Relaxed point defects in TlBrCl (Fmm2)

Each is one defect in a periodic cell, named by the atoms that it adds and removes. Nearby atoms may have rearranged, and its site needn't be the most stable one. Unless it was free, the lattice is the bulk crystal's, which may come from another functional.

One Tl vacancy (Br16Cl16Tl15, charge -1), relaxed in r2SCAN+rVV10:
47
Lattice="9.5718 0 8.3366 -9.5718 0 8.3366 0 -10.4011 8.3366" pbc="T T T"
Tl -0.001 -0.004 0.137
Cl -2.85 -0.005 2.562
Tl -0.005 -5.153 4.229
Br -0.003 -2.996 5.584
Cl -2.873 -5.201 6.808
Cl 2.871 -5.203 6.811
Cl -7.676 -0.001 6.836
Cl 7.669 -0.011 6.841
Cl -1.988 0 6.863
Tl 0 -5.168 8.29
Tl -4.797 0 8.311
Tl -4.787 -5.196 8.381
Tl 4.79 -5.195 8.378
Br 0 -8.169 9.704
Br -4.79 -3.034 9.767
Br 4.807 -3.033 9.762
Br -0.001 -2.14 9.759
Cl 2.841 -10.367 10.899
Cl -7.655 -5.236 10.986
Cl -1.924 -5.175 10.983
Cl 1.921 -5.164 10.976
Cl 7.642 -5.248 10.993
Cl -2.882 -0.002 11.009
Tl -4.705 -10.399 12.503
Tl 4.692 -10.39 12.504
Tl -4.79 -5.201 12.47
Tl 4.779 -5.195 12.469
Tl 0 -5.251 12.559
Br -4.807 -8.238 13.906
Br 4.819 -8.231 13.91
Br 0.012 -7.405 13.918
Br 0.002 -3.05 13.908
Br -4.785 -2.153 13.902
Br 4.76 -2.16 13.906
Cl -2.87 -5.185 15.139
Cl 1.98 -10.385 15.193
Cl 2.867 -5.19 15.151
Tl -0.001 -10.397 16.639
Tl 4.797 -10.399 16.644
Tl -0.001 -5.233 16.624
Br -0.002 -2.239 18.042
Br 0.002 -8.258 18.102
Br -4.799 -7.359 18.096
Br 4.788 -7.36 18.101
Cl 2.871 -10.395 19.345
Tl -0.009 -10.396 20.825
Br 0.003 -7.351 22.256

One Br vacancy (Br15Cl16Tl16, charge +1), relaxed in r2SCAN+rVV10:
47
Lattice="9.5718 0 8.3366 -9.5718 0 8.3366 0 -10.4011 8.3366" pbc="T T T"
Tl -0.004 -5.242 4.23
Tl -0.001 -0.071 4.158
Br 0.012 -3.026 5.566
Cl -2.88 -5.164 6.839
Cl 2.88 -5.16 6.834
Tl -0.002 -5.018 8.29
Tl -4.768 -0.007 8.338
Tl -0.006 -0.028 8.347
Tl 4.749 -0.009 8.345
Tl -4.835 -5.169 8.373
Tl 4.836 -5.175 8.368
Br -4.761 -3.033 9.808
Br 4.79 -3.037 9.801
Br 0.015 -2.123 9.813
Cl -2.834 -10.27 11.006
Cl 2.829 -10.242 11.025
Cl -7.654 -5.293 11.005
Cl 7.651 -5.274 11
Cl -2.881 -0.007 10.977
Cl 2.875 -0.002 10.978
Cl -1.913 -5.138 11.052
Cl 1.907 -5.148 11.06
Tl -4.822 -5.203 12.505
Tl 4.819 -5.206 12.504
Tl -4.771 -10.38 12.552
Tl 4.774 -10.373 12.56
Tl -0.008 -5.368 12.57
Br 0.018 -2.886 13.714
Br 4.85 -2.153 13.919
Br -4.89 -2.147 13.922
Br -4.978 -8.25 13.988
Br 5.018 -8.246 13.996
Br -0.001 -7.42 14.037
Cl -1.922 -10.383 15.121
Cl 1.906 -10.338 15.116
Cl -2.8 -5.089 15.15
Cl -7.662 -10.251 15.187
Cl 7.643 -10.272 15.205
Cl 2.804 -5.074 15.154
Tl -0.002 -1.18 15.918
Tl 0.004 -5.349 16.735
Br -0.012 -8.246 18.076
Br -4.783 -7.343 18.077
Br 4.756 -7.34 18.08
Br 0.047 -2.32 18.157
Tl -0.001 -10.126 20.7
Br -0.01 -7.319 22.396

One Br vacancy (Br15Cl16Tl16, charge -1), relaxed in r2SCAN+rVV10:
47
Lattice="9.5718 0 8.3366 -9.5718 0 8.3366 0 -10.4011 8.3366" pbc="T T T"
Tl -0.038 -0.223 4.049
Br 0.019 -3.052 5.612
Cl -2.893 -5.115 6.806
Cl 2.887 -5.107 6.82
Cl -1.907 -0.101 6.837
Cl 1.91 -0.081 6.829
Tl -4.984 -0.053 8.219
Tl 5.015 -0.063 8.224
Tl -0.007 -5.018 8.295
Tl -4.818 -5.18 8.375
Tl 4.812 -5.185 8.38
Tl 0.037 -9.957 8.641
Br -4.8 -3.038 9.794
Br 4.841 -3.042 9.799
Br 0.007 -2.161 9.811
Cl -1.892 -5.342 10.946
Cl 1.9 -5.331 10.943
Cl -2.923 -10.276 10.996
Cl 2.862 -10.274 10.969
Cl -7.571 -5.439 11.004
Cl 7.574 -5.437 11.017
Tl -4.725 -5.227 12.468
Tl 4.728 -5.22 12.471
Tl -4.897 -10.362 12.594
Tl 4.822 -10.375 12.554
Tl 0.005 -5.273 12.57
Br -5.041 -2.191 13.83
Br 5.04 -2.189 13.839
Br -4.583 -8.191 13.945
Br 4.65 -8.209 13.935
Br 0.008 -7.462 13.885
Br -0.023 -3.07 13.866
Cl -1.973 -0.145 15.024
Cl 2.033 -0.078 14.952
Cl -2.844 -5.199 15.145
Cl 2.834 -5.177 15.147
Tl 0.006 -10.383 16.74
Tl -0.004 -4.949 16.716
Br -4.839 -7.38 18.044
Br 4.848 -7.376 18.034
Br -0.023 -8.208 18.065
Br -0.02 -2.33 18.307
Cl -2.883 -10.398 19.303
Cl 2.844 -10.385 19.306
Tl 0.005 -5.13 20.764
Tl -0.017 -10.289 21.032
Br 0 -7.23 22.326

One Cl vacancy (Br16Cl15Tl16, charge +1), relaxed in r2SCAN+rVV10:
47
Lattice="9.5718 0 8.3366 -9.5718 0 8.3366 0 -10.4011 8.3366" pbc="T T T"
Tl 0.009 -0.004 0.051
Tl -0.064 -0.001 4.053
Tl -4.75 0.001 4.233
Tl 4.744 -0.003 4.172
Br 0.002 -3.028 5.546
Cl -2.884 -5.199 6.77
Cl 2.857 -5.136 6.78
Cl -7.623 -0.004 6.821
Cl -1.857 -0.003 6.878
Tl -4.873 0 8.242
Tl -4.796 -5.201 8.345
Tl -0.033 -5.24 8.251
Tl 4.781 -5.199 8.34
Tl 4.953 -0.001 8.364
Tl -0.733 -0.003 9.031
Br -4.824 -3.036 9.735
Br 4.806 -3.029 9.731
Br 0.301 -2.202 9.748
Br 0.028 -8.247 9.777
Cl 2.885 -10.399 10.896
Cl -1.948 -5.246 10.95
Cl 1.882 -5.042 10.914
Cl -2.821 -10.392 10.968
Cl 7.62 -5.167 10.957
Cl -2.757 -0.009 10.952
Cl 2.934 -0.003 10.995
Tl -4.803 -5.238 12.434
Tl 4.768 -5.166 12.435
Tl -0.021 -5.2 12.5
Tl 9.548 -5.206 12.506
Tl 0.185 -0.006 12.625
Br 4.726 -8.261 13.891
Br -0.008 -7.378 13.876
Br -0.011 -3.053 13.931
Br 4.892 -2.164 13.945
Br -4.863 -2.139 13.9
Br -4.698 -8.237 13.95
Cl 7.677 -10.399 15.131
Cl 2.854 -5.262 15.118
Cl -2.88 -5.196 15.099
Tl -0.033 -5.169 16.587
Br 0.291 -8.204 18.099
Br -4.832 -7.365 18.064
Br 4.784 -7.373 18.07
Br 0.009 -2.16 18.115
Cl 1.879 -5.354 19.254
Br -0.024 -7.354 22.271

One Cl vacancy (Br16Cl15Tl16, charge -1), loosely relaxed in r2SCAN+rVV10:
47
Lattice="9.5718 0 8.3366 -9.5718 0 8.3366 0 -10.4011 8.3366" pbc="T T T"
Tl 0.037 -5.2 4.276
Tl -4.442 -0.008 4.507
Br 0.044 -2.99 5.626
Br 4.323 -2.092 5.693
Cl -2.29 -0.005 6.235
Cl -7.643 -0.008 6.849
Cl -2.806 -5.316 6.862
Cl 2.898 -5.173 6.876
Tl 0.456 -0.027 7.563
Tl -4.719 0 8.293
Tl 9.529 0.001 8.307
Tl -4.726 -5.198 8.415
Tl 4.853 -5.198 8.415
Tl 0.03 -4.923 8.463
Tl 4.929 0.001 8.457
Br -0.079 -2.052 9.636
Br -0.04 -8.238 9.71
Br 4.655 -3.058 9.829
Br -4.645 -3.025 9.784
Cl -2.789 -10.389 10.934
Cl 2.882 -10.396 10.879
Cl -1.911 -5.361 11.071
Cl 1.97 -5.382 11.056
Cl 7.66 -5.055 11.068
Cl -7.602 -5.027 11.061
Cl 3.225 -0.017 11.083
Tl 0.272 -0.003 12.056
Tl -0.046 -10.393 12.304
Tl -4.766 -5.188 12.548
Tl 4.807 -5.223 12.549
Tl 4.712 -10.393 12.579
Tl 0.039 -5.208 12.61
Br -5.151 -8.141 13.921
Br 0.065 -3.021 13.911
Br 4.429 -2.276 13.925
Br 4.3 -8.301 14.036
Br 0.04 -7.415 13.966
Cl 7.579 -10.381 15.101
Cl 2.89 -5.205 15.213
Cl -2.804 -5.09 15.191
Tl 0.037 -5.489 16.801
Br -0.005 -8.365 17.955
Br -0.054 -2.162 18.044
Br -4.651 -7.376 18.112
Br 4.645 -7.34 18.162
Cl -2.902 -10.383 19.46
Br 0.044 -7.386 22.253

One interstitial Tl atom (Br16Cl16Tl17, charge +1), relaxed in r2SCAN+rVV10:
49
Lattice="9.5718 0 8.3366 -9.5718 0 8.3366 0 -10.4011 8.3366" pbc="T T T"
Br 0.121 -3.204 5.529
Cl -2.919 -5.07 6.715
Cl -1.837 -0.231 6.708
Cl 2.806 -4.945 6.84
Cl -7.558 -0.15 6.788
Cl 7.715 -0.072 6.891
Tl -0.069 -5.234 8.325
Tl 0.059 -0.085 8.301
Tl -4.677 -0.009 8.305
Tl 4.703 -5.236 8.379
Br -4.887 -3.001 9.728
Br 0.204 -2.23 9.71
Br 0.241 -8.253 9.772
Br 4.681 -3.058 9.811
Cl -2.017 -5.28 10.919
Cl -7.636 -5.223 10.908
Cl 3.002 -10.366 11.022
Cl 1.801 -5.216 10.997
Cl -2.88 -10.06 11.051
Tl 7.241 -2.622 11.785
Tl -4.816 -5.119 12.445
Tl 0.016 -0.127 12.44
Tl 0.236 -10.268 12.49
Tl 4.579 -5.382 12.509
Tl -0.148 -5.209 12.536
Tl -4.617 -0.015 12.548
Tl -4.886 -10.152 12.589
Tl -9.387 -5.492 12.62
Br 4.706 -2.049 13.809
Br -0.093 -7.372 13.95
Br 5.01 -8.252 13.957
Br -0.194 -3.079 13.954
Br -4.601 -2.153 13.953
Br -4.667 -8.085 14.057
Cl 2.009 -10.399 15.085
Cl 2.796 -5.148 15.103
Cl -2.915 -5.187 15.212
Tl 4.808 -10.356 16.631
Tl -0.007 -5.297 16.624
Tl -9.46 -10.385 16.699
Tl 4.751 -5.146 16.651
Br -0.002 -8.314 18.004
Br 4.738 -7.32 18.011
Br -4.979 -7.382 18.105
Br 0.219 -2.171 18.105
Cl -2.764 -10.393 19.242
Cl 2.858 -10.258 19.293
Cl -1.881 -5.652 19.532
Br 0.436 -7.59 22.365

One interstitial Tl atom (Br16Cl16Tl17, charge +3), relaxed in r2SCAN+rVV10:
49
Lattice="9.5718 0 8.3366 -9.5718 0 8.3366 0 -10.4011 8.3366" pbc="T T T"
Cl -2.695 -0.747 3.167
Tl -2.391 -2.559 5.098
Br 0.252 -3.06 5.544
Cl -1.891 -0.435 6.701
Cl -2.862 -4.641 6.799
Cl 2.076 -0.279 6.885
Tl 4.547 -5.163 8.201
Tl -9.295 -0.005 8.22
Tl 5.012 -0.061 8.283
Tl -0.022 -5.384 8.412
Tl -4.939 -4.996 8.393
Tl 0.155 -0.234 8.403
Br 4.43 -3.055 9.635
Br 0.045 -8.326 9.749
Br -4.954 -2.858 9.776
Br -0.342 -2.319 9.767
Cl -1.997 -5.281 10.948
Cl 3.06 -10.34 11.001
Cl 1.778 -5.216 11
Cl 7.465 -4.393 11.509
Tl 0.383 -10.115 12.425
Tl 4.447 -5.483 12.437
Tl -4.826 -5.066 12.365
Tl 0.034 -0.108 12.379
Tl 4.964 -10.339 12.614
Tl -4.909 -10.105 12.627
Tl -0.146 -5.187 12.58
Br -4.073 -8.109 13.874
Br 8.815 -7.457 13.885
Br 4.528 -2.128 13.879
Br -0.004 -7.318 14.037
Br -0.232 -3.035 13.982
Br -4.474 -2.126 13.951
Br 4.691 -8.256 14.118
Cl -7.421 -10.079 14.928
Cl -6.902 -5.462 14.917
Cl -3.056 -5.295 15.019
Cl 2.728 -5.064 15.173
Tl -0.188 -5.149 16.589
Tl -4.689 -10.191 16.761
Br 0.027 -8.339 17.851
Br 4.911 -7.255 17.883
Br 0.375 -2.123 17.972
Br -4.754 -7.234 18.066
Cl 3.007 -10.33 19.232
Cl 1.755 -5.282 19.241
Cl -2.766 -10.06 19.339
Tl 0.07 -5.479 20.946
Cl -1.704 -10.272 23.387

One interstitial Tl atom (Br16Cl16Tl17, charge +2, atomic moments summing to 0.8 μB), relaxed in r2SCAN+rVV10:
49
Lattice="9.5718 0 8.3366 -9.5718 0 8.3366 0 -10.4011 8.3366" pbc="T T T"
Br -0.072 -3.129 5.4
Cl -2.935 -5.081 6.653
Cl -1.796 -0.243 6.682
Cl 2.759 -4.836 6.901
Cl -7.531 -0.239 6.868
Cl 7.724 -0.098 6.889
Tl -0.114 -5.187 8.333
Tl 0.06 -0.055 8.317
Tl -4.63 -0.048 8.32
Tl 4.688 -5.245 8.38
Br -4.897 -3.043 9.718
Br 0.265 -2.192 9.731
Br 0.208 -8.234 9.758
Br 4.881 -3.065 9.874
Cl -7.611 -5.231 10.914
Cl -2.004 -5.233 10.909
Cl 1.8 -5.201 10.947
Cl -2.758 -0.051 10.891
Cl -2.836 -10.281 11.11
Cl 7.665 -5.415 11.176
Tl 7.204 -2.627 11.825
Tl -4.762 -5.097 12.44
Tl 0.319 -10.146 12.519
Tl 4.491 -5.5 12.516
Tl -0.127 -5.165 12.517
Tl -4.631 -0.072 12.508
Tl -0.019 -0.13 12.454
Tl -4.92 -10.107 12.609
Tl -9.357 -5.502 12.591
Br 4.883 -2.104 13.718
Br 5.001 -8.319 13.939
Br -0.114 -7.318 13.952
Br -0.179 -3.06 13.965
Br -4.626 -2.175 13.96
Br -4.523 -8.092 14.073
Cl 2.026 -10.381 15.116
Cl 2.801 -5.175 15.121
Cl -2.935 -5.206 15.214
Tl 4.801 -10.358 16.598
Tl 0.013 -5.275 16.592
Tl 4.783 -5.187 16.638
Tl -9.475 -10.387 16.721
Br -0.055 -8.275 18.009
Br 4.822 -7.361 18.003
Br -5.013 -7.403 18.078
Br -0.02 -2.172 18.206
Cl -6.558 -10.399 19.281
Cl 2.856 -10.254 19.323
Br 0.287 -7.54 22.41

One interstitial Br atom (Br17Cl16Tl16, charge +1), relaxed in r2SCAN+rVV10:
49
Lattice="9.5718 0 8.3366 -9.5718 0 8.3366 0 -10.4011 8.3366" pbc="T T T"
Cl 2.664 -0.123 2.633
Tl 4.565 -0.003 4.226
Br -2.415 -2.603 5.468
Br 0.062 -3.224 5.575
Cl 3.017 -5.131 6.839
Cl 1.687 -0.13 6.849
Tl 4.624 -0.023 8.277
Tl -4.582 -5.346 8.436
Tl 0.15 -5.299 8.43
Tl 9.37 -0.047 8.371
Br -4.401 -3.097 9.667
Br -0.388 -2.109 9.67
Br -0.114 -8.284 9.783
Br 5.127 -3.03 9.792
Br 9.218 -2.174 9.788
Cl -2.993 -10.371 11.015
Cl -1.736 -5.253 11.034
Cl 7.774 -5.237 11.014
Cl 2.115 -5.098 10.976
Cl -7.493 -4.828 11.013
Cl 2.7 -0.357 11.001
Tl -0.131 -10.292 12.51
Tl 4.912 -5.317 12.507
Tl -4.605 -5.083 12.485
Tl -0.191 -0.121 12.484
Tl 0.213 -5.202 12.568
Br 4.409 -8.248 13.943
Br 0.365 -7.358 13.949
Br 4.681 -1.982 13.898
Br -5.229 -8.1 13.962
Br 0.223 -3.045 13.969
Br -5.004 -2.157 13.967
Cl 7.476 -10.31 15.113
Cl -2.695 -5.288 15.113
Cl 3.098 -5.077 15.184
Cl 1.761 -0.073 15.177
Cl -2.148 -9.718 15.347
Cl 6.934 -5.905 15.354
Tl 0.159 -5.18 16.617
Tl -4.591 -5.154 16.707
Tl -4.937 -10.312 16.763
Tl -0.206 -10.263 16.774
Br -4.675 -7.323 18.112
Br 0.224 -8.169 18.234
Br 4.539 -7.434 18.238
Cl -3.056 -10.348 19.367
Tl 4.59 -10.059 20.729
Tl 0.188 -5.537 20.734
Br 0.438 -7.504 22.295

One interstitial Br atom (Br17Cl16Tl16, charge -1), relaxed in r2SCAN+rVV10:
49
Lattice="9.5718 0 8.3366 -9.5718 0 8.3366 0 -10.4011 8.3366" pbc="T T T"
Cl 2.897 -0.117 2.697
Tl 0.029 -5.149 4.183
Tl -0.153 -0.09 4.196
Br -2.58 -2.245 4.359
Br 0.653 -3.075 5.567
Cl -2.823 -5.03 6.846
Cl 1.793 -0.064 6.773
Tl 0.066 -5.225 8.333
Tl -4.797 -5.086 8.364
Tl -0.403 -10.194 8.673
Br 4.564 -3.062 9.548
Br -4.907 -2.957 9.773
Br 0.092 -2.184 9.819
Br 0.257 -8.049 9.969
Cl -2.751 -9.997 10.407
Cl 3.148 -0.119 10.802
Cl -7.627 -5.291 10.916
Cl 7.686 -5.294 10.964
Cl -1.957 -5.066 11.032
Cl 1.903 -5.098 11.07
Cl -2.693 0 11.066
Tl 5.097 -0.465 12.365
Tl -4.797 -5.356 12.496
Tl -4.687 -0.01 12.519
Tl -0.044 -5.157 12.606
Tl 4.82 -4.769 12.58
Tl 0.364 -0.046 12.637
Br -4.541 -8.557 13.618
Br 4.648 -8.187 13.797
Br 0.027 -7.347 13.944
Br -4.715 -2.213 13.883
Br 3.595 -2.067 13.958
Br -0.161 -3.03 14.061
Cl 7.618 -10.289 15.079
Cl -6.662 -5.684 15.18
Cl 2.842 -5.356 15.163
Cl -2.87 -5.34 15.154
Cl -1.984 -10.147 15.399
Cl -7.947 -9.99 15.444
Tl -5.094 -10.356 16.521
Tl 4.719 -10.298 16.456
Tl 0.008 -5.238 16.67
Tl -0.015 -10.384 16.844
Tl -4.768 -5.356 16.754
Br 4.884 -7.277 18.027
Br 0.091 -2.119 18.049
Br 0.404 -8.242 18.199
Br -4.686 -7.424 18.253
Br -0.097 -7.307 22.255

One interstitial Cl atom (Br16Cl17Tl16, charge +1), relaxed in r2SCAN+rVV10:
49
Lattice="9.5718 0 8.3366 -9.5718 0 8.3366 0 -10.4011 8.3366" pbc="T T T"
Cl 2.767 -0.14 2.656
Tl 4.683 -0.021 4.219
Cl -2.413 -2.602 5.441
Br -0.047 -3.173 5.565
Cl 2.907 -5.126 6.81
Cl -7.699 -0.085 6.805
Cl 1.801 -0.101 6.824
Tl 4.71 -0.029 8.27
Tl -4.714 -5.335 8.445
Tl 0.052 -5.29 8.421
Tl 4.845 -5.162 8.367
Tl 9.507 -0.041 8.361
Br -4.565 -3.095 9.699
Br -0.225 -2.108 9.7
Br 0.04 -8.28 9.781
Br 4.976 -3.046 9.796
Cl -2.902 -10.387 10.999
Cl -1.845 -5.251 11.008
Cl 7.681 -5.219 10.997
Cl 2.013 -5.087 10.998
Cl -7.575 -4.848 11.039
Cl 2.779 -0.349 11.032
Tl -4.873 -10.094 12.398
Tl -0.048 -10.297 12.508
Tl 4.825 -5.314 12.509
Tl -4.682 -5.1 12.497
Tl -0.112 -0.098 12.49
Tl 0.09 -5.186 12.556
Br 4.574 -8.266 13.946
Br 0.19 -7.34 13.949
Br 4.8 -2.028 13.891
Br -5.104 -8.14 13.977
Br 0.06 -3.042 13.979
Br -4.845 -2.16 13.987
Cl 7.584 -10.305 15.141
Cl -2.804 -5.293 15.145
Cl 2.984 -5.113 15.164
Cl -2.034 -9.865 15.331
Cl 6.818 -5.75 15.335
Tl 0.072 -5.173 16.608
Tl -4.841 -10.316 16.755
Tl -0.071 -10.271 16.778
Br -4.818 -7.329 18.117
Br -0.207 -2.157 18.128
Br 0.302 -8.16 18.223
Br 4.48 -7.443 18.23
Cl -2.951 -10.355 19.347
Tl 0.077 -5.5 20.742
Br 0.305 -7.46 22.315

One interstitial Cl atom (Br16Cl17Tl16, charge -1), relaxed in r2SCAN+rVV10:
49
Lattice="9.5718 0 8.3366 -9.5718 0 8.3366 0 -10.4011 8.3366" pbc="T T T"
Tl -4.733 -0.028 4.149
Tl -0.124 -0.515 4.204
Tl 4.845 -0.018 4.246
Br 0.917 -3.126 5.801
Cl -2.799 -5.268 6.941
Cl -1.931 -0.424 6.857
Tl 0.197 -5.279 8.26
Tl 0.064 -0.174 8.331
Tl 0.083 -10.274 8.373
Tl -4.788 -5.137 8.395
Br 4.748 -3.085 9.641
Br -4.747 -2.989 9.798
Br 0.325 -2.238 9.823
Br -0.084 -8.225 9.894
Cl -2.88 -10.352 10.846
Cl -7.895 -4.971 10.928
Cl 2.911 -10.384 11.047
Cl -2.027 -5.291 11.041
Cl -2.805 -0.146 11.017
Cl 1.938 -5.086 11.055
Tl 5.053 -5.006 12.45
Tl 9.196 -4.765 12.421
Cl 7.432 -2.926 12.409
Tl -5.017 -5.214 12.537
Tl -0.05 -5.219 12.537
Br 0.166 -7.419 13.845
Br -4.394 -8.288 13.88
Br 4.922 -8.229 13.926
Br -0.147 -3.008 13.873
Br 4.196 -2.089 13.868
Br -4.722 -2.182 13.99
Cl 2.954 -5.008 15.049
Cl 1.966 -10.226 15.108
Cl -7.623 -9.833 15.115
Cl -2.825 -5.324 15.12
Cl 7.709 -10.394 15.168
Cl -6.524 -5.628 15.288
Tl 0.075 -5.287 16.549
Tl -4.802 -10.384 16.627
Tl 4.786 -10.357 16.612
Tl -4.576 -5.401 16.863
Br 0.452 -2.149 17.835
Br -0.183 -8.366 17.952
Br 4.402 -7.3 18.061
Br -5.02 -7.511 18.258
Cl -1.962 -5.722 18.89
Cl 2.898 -10.156 19.269
Tl 0.037 -10.235 20.817
Br -0.2 -7.06 22.041

Br in place of one Tl atom (Br17Cl16Tl15, charge -2), relaxed in r2SCAN+rVV10:
48
Lattice="9.5718 0 8.3366 -9.5718 0 8.3366 0 -10.4011 8.3366" pbc="T T T"
Cl 3.134 -0.067 2.841
Tl -0.061 -0.027 4.038
Br 0.011 -3.009 5.516
Cl -2.849 -5.218 6.832
Cl 2.85 -5.209 6.825
Cl 1.909 -0.027 6.901
Tl -0.016 -5.198 8.255
Tl -4.792 -5.201 8.385
Tl 4.778 -5.198 8.385
Tl 4.97 -0.029 8.37
Br 0.023 -10.388 9.206
Br 0.757 -7.968 9.412
Br -4.879 -3.039 9.763
Br 4.833 -3.049 9.787
Br 0.021 -2.209 9.779
Cl -2.857 -0.011 10.824
Cl -1.932 -5.184 10.939
Cl 7.591 -5.394 11.007
Cl -7.631 -5.236 10.958
Cl 1.969 -5.016 11.008
Cl -3.128 -10.319 11.168
Tl -4.781 -5.199 12.524
Tl 0 -5.229 12.493
Tl 4.779 -5.201 12.532
Tl 9.562 -5.182 12.486
Tl -4.411 -0.021 12.803
Br -0.012 -7.404 13.85
Br -4.432 -8.123 13.933
Br 4.412 -8.148 13.889
Br -0.069 -3.094 13.93
Br -5.135 -2.283 13.937
Br 5.195 -2.255 13.873
Cl 2.335 -0.032 14.467
Cl -2.849 -5.199 15.179
Cl 2.835 -5.184 15.176
Cl -1.91 -10.377 15.257
Tl -0.002 -5.16 16.613
Tl -4.97 -10.366 16.725
Tl 0.009 -10.394 16.812
Br -0.699 -2.418 17.883
Br 0.003 -8.179 18.113
Br 4.876 -7.361 18.1
Br -4.839 -7.344 18.129
Cl 2.869 -10.391 19.158
Tl 0.003 -10.396 20.861
Tl 4.416 -10.386 21.141
Br 0.04 -7.308 22.272
Cl -2.324 -10.398 22.809

Br in place of one Tl atom (Br17Cl16Tl15, charge -1, atomic moments summing to 0.8 μB), loosely relaxed in r2SCAN+rVV10:
48
Lattice="9.5718 0 8.3366 -9.5718 0 8.3366 0 -10.4011 8.3366" pbc="T T T"
Cl 2.889 -0.384 2.981
Tl 0.024 -5.012 4.229
Br -4.433 -2.155 5.596
Br -0.191 -2.907 5.703
Cl 2.859 -5.108 6.836
Cl 1.994 -0.166 7.129
Tl 0.017 -5.285 8.356
Tl -4.783 -5.191 8.396
Tl 4.793 -5.204 8.387
Tl 5.72 -0.161 8.458
Br 0.001 -10.397 9.012
Br 1.307 -8.197 9.101
Br 8.269 -2.192 9.098
Br -4.371 -3.032 9.708
Br 4.648 -3.052 9.785
Br -0.085 -2.08 10.099
Cl 3.114 -0.062 10.669
Cl -1.885 -5.844 10.957
Cl 1.936 -5.17 11.02
Cl 7.645 -5.205 11.035
Cl -7.676 -4.581 10.964
Cl -2.902 -10.042 11.311
Tl -0.013 -10.397 12.376
Tl -0.005 -0.01 12.368
Tl -4.778 -5.211 12.453
Tl -0.011 -5.391 12.551
Tl 4.789 -5.195 12.551
Tl -4.534 -0.034 12.707
Br -0.297 -3.191 13.814
Br 4.439 -8.25 13.937
Br -4.819 -8.172 14.039
Br 0.233 -7.493 14.028
Br -4.749 -2.238 14.062
Cl 1.972 -0.181 14.137
Cl 6.724 -5.465 15.175
Cl -2.848 -5.305 15.168
Cl 2.851 -4.91 15.18
Cl -2.014 -10.221 15.466
Tl -0.011 -5.114 16.7
Tl -0.008 -10.391 16.82
Tl -5.758 -10.223 16.804
Br 4.391 -7.368 18.03
Br -4.627 -7.352 18.127
Br 0.063 -8.319 18.456
Cl -3.127 -10.348 19.019
Tl 4.52 -10.381 21.034
Br 0.301 -7.216 22.164
Cl -1.973 -10.227 22.477

Br in place of one Cl atom (Br17Cl15Tl16, charge -2), relaxed in r2SCAN+rVV10:
48
Lattice="9.5718 0 8.3366 -9.5718 0 8.3366 0 -10.4011 8.3366" pbc="T T T"
Tl -0.209 -0.228 4.24
Tl 4.462 -0.002 4.326
Br 0 -3.388 5.351
Br 2.35 -0.058 6.245
Cl -1.948 -0.09 6.696
Cl -2.961 -5.152 6.827
Cl -7.541 -0.177 6.821
Cl 2.877 -5.213 6.85
Cl 7.777 -0.082 6.901
Tl -0.069 -4.965 8.217
Tl 4.976 -0.014 8.195
Tl -4.529 -0.013 8.263
Tl -4.87 -5.177 8.442
Tl 4.786 -5.183 8.436
Br -0.097 -8.187 9.724
Br 4.56 -2.972 9.717
Br -4.547 -3.01 9.779
Br -0.215 -2.372 10.065
Cl 2.795 -10.384 10.814
Cl -7.531 -4.922 10.882
Cl 7.462 -4.792 10.917
Cl 2.805 -0.018 10.922
Cl -2.952 -10.343 10.972
Cl -2.022 -5.511 11.04
Cl 1.963 -5.38 11.005
Tl -0.257 -0.092 12.353
Tl 4.806 -5.264 12.505
Tl -0.026 -5.174 12.457
Tl -4.873 -5.138 12.505
Br -4.272 -2.231 13.811
Br 4.76 -2.204 13.842
Br -4.96 -8.202 13.878
Br 5.275 -8.186 13.855
Br -0.016 -7.331 13.927
Br -0.043 -3.077 13.944
Cl -2.887 -5.245 15.176
Cl 2.799 -5.129 15.203
Tl -0.062 -5.174 16.644
Tl -9.387 -10.359 16.763
Tl 0.249 -10.273 16.828
Br -4.666 -7.369 18.114
Br 4.699 -7.402 18.058
Br -0.072 -2.161 18.074
Br -0.156 -7.776 18.68
Cl -3.091 -10.37 19.348
Tl -0.052 -5.65 20.508
Tl 4.69 -10.392 20.878
Br 0.015 -7.406 22.447

Br in place of one Cl atom (Br17Cl15Tl16, charge -1, atomic moments summing to 0.8 μB), relaxed in r2SCAN+rVV10:
48
Lattice="9.5718 0 8.3366 -9.5718 0 8.3366 0 -10.4011 8.3366" pbc="T T T"
Tl -0.143 -0.223 4.235
Br 0.007 -3.352 5.351
Br 2.195 -0.05 6.542
Cl 2.843 -5.268 6.819
Cl -2.934 -5.173 6.821
Cl -7.55 -0.128 6.805
Tl -0.045 -5.049 8.198
Tl -4.616 -0.013 8.331
Tl 4.98 -0.026 8.302
Tl -4.864 -5.195 8.402
Tl 4.743 -5.231 8.407
Br -0.059 -8.203 9.686
Br 4.634 -3.031 9.741
Br -4.636 -3.03 9.774
Br -0.157 -2.219 9.815
Cl -7.544 -5.014 10.83
Cl 7.533 -4.943 10.835
Cl 2.836 -0.037 10.945
Cl 2.747 -10.379 11.012
Cl -2.909 -10.324 11.011
Cl -1.945 -5.34 10.958
Cl 1.955 -5.294 10.98
Tl -0.195 -0.059 12.392
Tl -4.792 -5.174 12.474
Tl 0 -5.25 12.489
Tl 4.791 -5.193 12.487
Tl -4.859 -10.378 12.559
Tl 4.534 -10.387 12.723
Br -4.889 -8.205 13.925
Br 5.115 -8.17 13.948
Br -0.057 -7.394 13.915
Br -0.074 -3.084 13.874
Br -4.488 -2.231 13.918
Br 4.915 -2.158 13.904
Cl 2.821 -5.109 15.14
Cl -1.9 -10.302 15.179
Cl -2.917 -5.192 15.155
Cl -1.809 -0.088 15.163
Tl -0.051 -5.201 16.585
Tl -9.43 -10.393 16.726
Tl 0.168 -10.245 16.816
Br -4.725 -7.395 18.121
Br 4.748 -7.392 18.067
Br -0.066 -2.167 18.078
Br -0.093 -7.948 18.449
Cl -3.063 -10.398 19.418
Tl -0.013 -5.571 20.515
Br -0.094 -7.436 22.3
